Relaxed crystal structures

LiAlSiO4·H2O (Pna21), relaxed in r2SCAN+rVV10:
{"group": "Pna2_1", "cell": {"a": 10.422, "b": 8.077, "c": 4.937}, "sites": [["Li", "4a", 0.187, 0.1817, 0], ["Al", "4a", 0.1562, 0.5827, 0.0057], ["H", "4a", -0.0159, 0.0376, 0.1499], ["H", "4a", 0.0379, 0.8302, 0.4172], ["Si", "4a", 0.1427, 0.3725, 0.5068], ["O", "4a", 0.0061, 0.6663, 0.0693], ["O", "4a", 0.017, 0.0805, 0.9783], ["O", "4a", 0.1724, 0.3946, 0.1848], ["O", "4a", 0.185, 0.5433, 0.6613], ["O", "4a", 0.2275, 0.2201, 0.6245]]}

K2Si2O5·3H2O (R32), relaxed in r2SCAN+rVV10:
{"group": "R32", "cell": {"a": 5.152, "c": 26.082}, "sites": [["K", "6c", 0, 0, 0.0884], ["Si", "6c", 0, 0, 0.3561], ["O", "6c", 0, 0, 0.4165], ["O", "9d", 0.4218, 0, 0], ["O", "9e", 0.6593, 0, 0.5], ["H", "18f", 0.7353, -0.0794, 0.4739]]}

K2Si2O5·3H2O (P1), no spin, relaxed in r2SCAN+rVV10:
{"group": "P1", "cell": {"a": 4.857, "b": 4.791, "c": 10.24, "alpha": 87.68, "beta": 80.06, "gamma": 118.93}, "sites": [["K", "1a", 0.8232, 0.9116, 0.26], ["K", "1a", 0.1706, 0.1392, 0.7439], ["Si", "1a", 0.299, 0.6361, 0.0532], ["Si", "1a", 0.7131, 0.3492, 0.9357], ["O", "1a", 0.1961, 0.6616, 0.2049], ["O", "1a", 0.8247, 0.4936, 0.7825], ["O", "1a", 0.4286, -0.0296, -0.0476], ["O", "1a", 0.0074, 0.3496, -0.0049], ["O", "1a", 0.5859, 0.543, 0.034], ["O", "1a", 0.7807, 0.6578, 0.552], ["H", "1a", 0.6746, 0.4582, 0.5146], ["H", "1a", 0.7992, 0.5854, 0.6434], ["O", "1a", 0.2218, 0.3703, 0.4114], ["H", "1a", 0.2037, 0.4882, 0.3312], ["H", "1a", 1.0136, 0.2842, 0.471], ["O", "1a", 0.4931, 1.0083, 0.5204], ["H", "1a", 0.2901, 0.9016, 0.4919], ["H", "1a", 0.5497, 0.842, 0.5401]]}

K2Si2O5·10H2O (C2), relaxed in r2SCAN+rVV10:
{"group": "C2", "cell": {"a": 8.124, "b": 4.946, "c": 15.996, "beta": 96.11}, "sites": [["K", "4c", 0.0585, 0.0355, 0.1589], ["Si", "4c", 0.1752, 0.5179, 0.0379], ["O", "2a", 0, 0.3792, 0], ["O", "4c", 0.3163, 0.3124, 0.0086], ["O", "4c", 0.1873, 0.5444, 0.1367], ["O", "4c", 0.413, 0.0413, 0.2189], ["H", "4c", 0.5155, 0.0398, 0.1911], ["H", "4c", 0.4457, 0.049, 0.2791], ["O", "4c", 0.787, 0.0262, 0.298], ["H", "4c", 0.7635, 0.0308, 0.2357], ["H", "4c", 0.7395, 0.194, 0.3166], ["O", "4c", 0.1299, 0.0367, 0.3458], ["H", "4c", 0.009, 0.0487, 0.3331], ["H", "4c", 0.1755, 0.2131, 0.3323], ["O", "4c", 0.4885, 0.0454, 0.4062], ["H", "4c", 0.4343, 0.2059, 0.4261], ["H", "4c", 0.4321, 0.8914, 0.4287], ["O", "4c", 0.8372, 0.0467, 0.4687], ["H", "4c", 0.7184, 0.0453, 0.4505], ["H", "4c", 0.8472, 0.0428, 0.5301]]}

Na2Si2O5·10H2O (C2), relaxed in r2SCAN+rVV10:
{"group": "C2", "cell": {"a": 8.383, "b": 4.777, "c": 15.7, "beta": 96.34}, "sites": [["Na", "4c", 0.1637, 0.0116, 0.1672], ["Si", "4c", 0.1702, 0.4481, 0.0368], ["O", "2a", 0, 0.3019, 0], ["O", "4c", 0.3003, 0.1953, 0.0312], ["O", "4c", 0.1735, 0.5431, 0.1337], ["O", "4c", 0.4227, 0.0486, 0.221], ["H", "4c", 0.515, 0.0401, 0.1867], ["H", "4c", 0.4635, 0.051, 0.2813], ["O", "4c", 0.7952, 0.0261, 0.2976], ["H", "4c", 0.7749, 0.0233, 0.2341], ["H", "4c", 0.7458, 0.2003, 0.3138], ["O", "4c", 0.1324, 0.037, 0.3308], ["H", "4c", 0.0148, 0.0539, 0.3203], ["H", "4c", 0.1791, 0.2237, 0.3242], ["O", "4c", 0.4957, 0.0419, 0.4064], ["H", "4c", 0.4412, 0.208, 0.425], ["H", "4c", 0.44, 0.8837, 0.4291], ["O", "4c", 0.8388, 0.0453, 0.4718], ["H", "4c", 0.724, 0.0428, 0.4521], ["H", "4c", 0.8457, 0.039, 0.5341]]}

Na2Si2O5·10H2O (C2), no spin, relaxed in r2SCAN+rVV10:
{"group": "C2", "cell": {"a": 8.386, "b": 4.769, "c": 15.749, "beta": 94.17}, "sites": [["Na", "4c", 0.1869, 0.0233, 0.1692], ["Si", "4c", 0.1763, 0.563, 0.0382], ["O", "2a", 0, 0.4711, 0], ["O", "4c", 0.3016, 0.3995, -0.0199], ["O", "4c", 0.2004, 0.5052, 0.1375], ["O", "4c", 0.4439, 0.0463, 0.222], ["H", "4c", 0.5414, 0.0249, 0.1903], ["H", "4c", 0.4761, 0.0507, 0.2825], ["O", "4c", 0.8117, 0.0255, 0.2992], ["H", "4c", 0.7956, 0.0196, 0.2362], ["H", "4c", 0.7607, 0.2, 0.3148], ["O", "4c", 0.1458, 0.0369, 0.3327], ["H", "4c", 0.029, 0.0535, 0.322], ["H", "4c", 0.1928, 0.2241, 0.3261], ["O", "4c", 0.5019, 0.0421, 0.4067], ["H", "4c", 0.4464, 0.2085, 0.4255], ["H", "4c", 0.4448, 0.8837, 0.4295], ["O", "4c", 0.8408, 0.0455, 0.4721], ["H", "4c", 0.7275, 0.0432, 0.4524], ["H", "4c", 0.8429, 0.0392, 0.534]]}

Li2Si2O5·10H2O (C2), relaxed in r2SCAN+rVV10:
{"group": "C2", "cell": {"a": 8.503, "b": 4.572, "c": 14.939, "beta": 88.66}, "sites": [["Li", "4c", 0.8428, 0.8074, 0.1678], ["Si", "4c", 0.1569, 0.4289, 0.0383], ["O", "2a", 0, 0.273, 0], ["O", "4c", 0.2999, 0.1855, 0.0346], ["O", "4c", 0.1488, 0.5237, 0.1403], ["O", "4c", 0.0245, 0.0084, 0.2117], ["H", "4c", 0.0602, 0.1977, 0.1869], ["H", "4c", 0.0929, 0.851, 0.1857], ["O", "4c", 0.3427, 0.0497, 0.2722], ["H", "4c", 0.4501, 0.0325, 0.2936], ["H", "4c", 0.2871, 0.8698, 0.2894], ["O", "4c", 0.669, 0.0504, 0.336], ["H", "4c", 0.7251, 0.8723, 0.3186], ["H", "4c", 0.6663, 0.0479, 0.4016], ["O", "4c", 0.0099, 0.0123, 0.4069], ["H", "4c", 0.015, 0.0157, 0.3414], ["H", "4c", 0.9541, 0.1902, 0.4256], ["O", "4c", 0.3425, 0.0192, 0.4718], ["H", "4c", 0.2356, 0.0288, 0.4496], ["H", "4c", 0.3961, 0.1949, 0.4486]]}

Li2Si2O5·10H2O (C2), relaxed in r2SCAN:
{"group": "C2", "cell": {"a": 8.6, "b": 4.615, "c": 15.088, "beta": 88.59}, "sites": [["Li", "4c", 0.84, 0.8095, 0.1673], ["Si", "4c", 0.1571, 0.4307, 0.0379], ["O", "2a", 0, 0.2837, 0], ["O", "4c", 0.2971, 0.1866, 0.0333], ["O", "4c", 0.1492, 0.5203, 0.1394], ["O", "4c", 0.0235, 0.0027, 0.2094], ["H", "4c", 0.0595, 0.189, 0.1847], ["H", "4c", 0.0908, 0.846, 0.1838], ["O", "4c", 0.3401, 0.0523, 0.2713], ["H", "4c", 0.4462, 0.0339, 0.2922], ["H", "4c", 0.285, 0.8744, 0.288], ["O", "4c", 0.6673, 0.0517, 0.3357], ["H", "4c", 0.7225, 0.8757, 0.3182], ["H", "4c", 0.665, 0.0488, 0.4005], ["O", "4c", 0.0085, 0.012, 0.4065], ["H", "4c", 0.0136, 0.0143, 0.3418], ["H", "4c", 0.9539, 0.1886, 0.4248], ["O", "4c", 0.3429, 0.0194, 0.4716], ["H", "4c", 0.2374, 0.0292, 0.4499], ["H", "4c", 0.3955, 0.1933, 0.4486]]}

Li2Si2O5·10H2O (Aea2), relaxed in r2SCAN+rVV10:
{"group": "Aea2", "cell": {"a": 6.161, "b": 38.719, "c": 4.714}, "sites": [["Li", "8b", 0.1186, 0.0726, 0.4684], ["Si", "8b", 0.9019, 0.0381, -0.034], ["O", "8b", 0.8357, 0.0423, 0.3036], ["O", "4a", 0, 0, 0.9101], ["O", "8b", 0.0746, 0.0666, 0.8771], ["O", "8b", 0.133, 0.124, 0.4183], ["H", "8b", 0.218, 0.1271, 0.5934], ["H", "8b", 0.0319, 0.1435, 0.4167], ["O", "8b", 0.8699, 0.1277, 0.9406], ["H", "8b", 0.7831, 0.128, 0.7655], ["H", "8b", 0.9541, 0.106, 0.9255], ["O", "8b", 0.875, 0.1857, 0.4199], ["H", "8b", 0.7893, 0.1861, 0.5953], ["H", "8b", 0.9616, 0.2069, 0.4245], ["O", "8b", 0.124, 0.1897, 0.9481], ["H", "8b", 0.2112, 0.1892, 0.774], ["H", "8b", 0.0357, 0.1687, 0.9419], ["O", "8b", 0.1269, 0.2478, 0.4295], ["H", "8b", 0.2148, 0.248, 0.6035], ["H", "8b", 0.0415, 0.2691, 0.4371]]}

Li2Si2O5·10H2O (Cc), relaxed in r2SCAN+rVV10:
{"group": "Cc", "cell": {"a": 51.617, "b": 6.001, "c": 4.699, "beta": 90.37}, "sites": [["Li", "4a", 0.0577, 0.3631, 0.4756], ["Li", "4a", 0.9477, 0.1307, 0.48], ["Si", "4a", 0.0286, 0.1535, 0.9654], ["Si", "4a", 0.9713, 0.3474, 0.9826], ["O", "4a", 0.0316, 0.0896, 0.3039], ["O", "4a", 0.9682, 0.4064, 0.3245], ["O", "4a", -0.0018, 0.2305, 0.9143], ["O", "4a", 0.0477, 0.3408, 0.868], ["O", "4a", 0.9479, 0.1863, 0.8918], ["O", "4a", 0.0959, 0.3894, 0.455], ["H", "4a", 0.0992, 0.4691, 0.6352], ["H", "4a", 0.1102, 0.2816, 0.439], ["O", "4a", 0.0924, 0.1047, 0.9803], ["H", "4a", 0.0932, 0.0263, 0.796], ["H", "4a", 0.0788, 0.2139, 0.9497], ["O", "4a", 0.9085, 0.1153, 0.4117], ["H", "4a", 0.9063, 0.0307, 0.5895], ["H", "4a", 0.8983, 0.2483, 0.4336], ["O", "4a", 0.9033, 0.3872, 0.9232], ["H", "4a", 0.9035, 0.4685, 0.741], ["H", "4a", 0.9208, 0.3059, 0.9221], ["O", "4a", 0.1394, 0.1246, 0.4209], ["H", "4a", 0.1387, 0.0396, 0.242], ["H", "4a", 0.1548, 0.2189, 0.409], ["O", "4a", 0.1837, 0.3882, 0.4178], ["H", "4a", 0.1835, 0.4673, 0.6019], ["H", "4a", 0.1987, 0.2889, 0.4243], ["O", "4a", 0.2269, 0.1127, 0.4114], ["H", "4a", 0.2266, 0.0333, 0.2276], ["H", "4a", 0.242, 0.2105, 0.4064], ["O", "4a", 0.2703, 0.3873, 0.4226], ["H", "4a", 0.2699, 0.4667, 0.6064], ["H", "4a", 0.2855, 0.2902, 0.4296], ["O", "4a", 0.3135, 0.1116, 0.4161], ["H", "4a", 0.3129, 0.0327, 0.2318], ["H", "4a", 0.3291, 0.2036, 0.4126], ["O", "4a", 0.3576, 0.3729, 0.4291], ["H", "4a", 0.3574, 0.46, 0.6062], ["H", "4a", 0.3737, 0.2855, 0.4358]]}
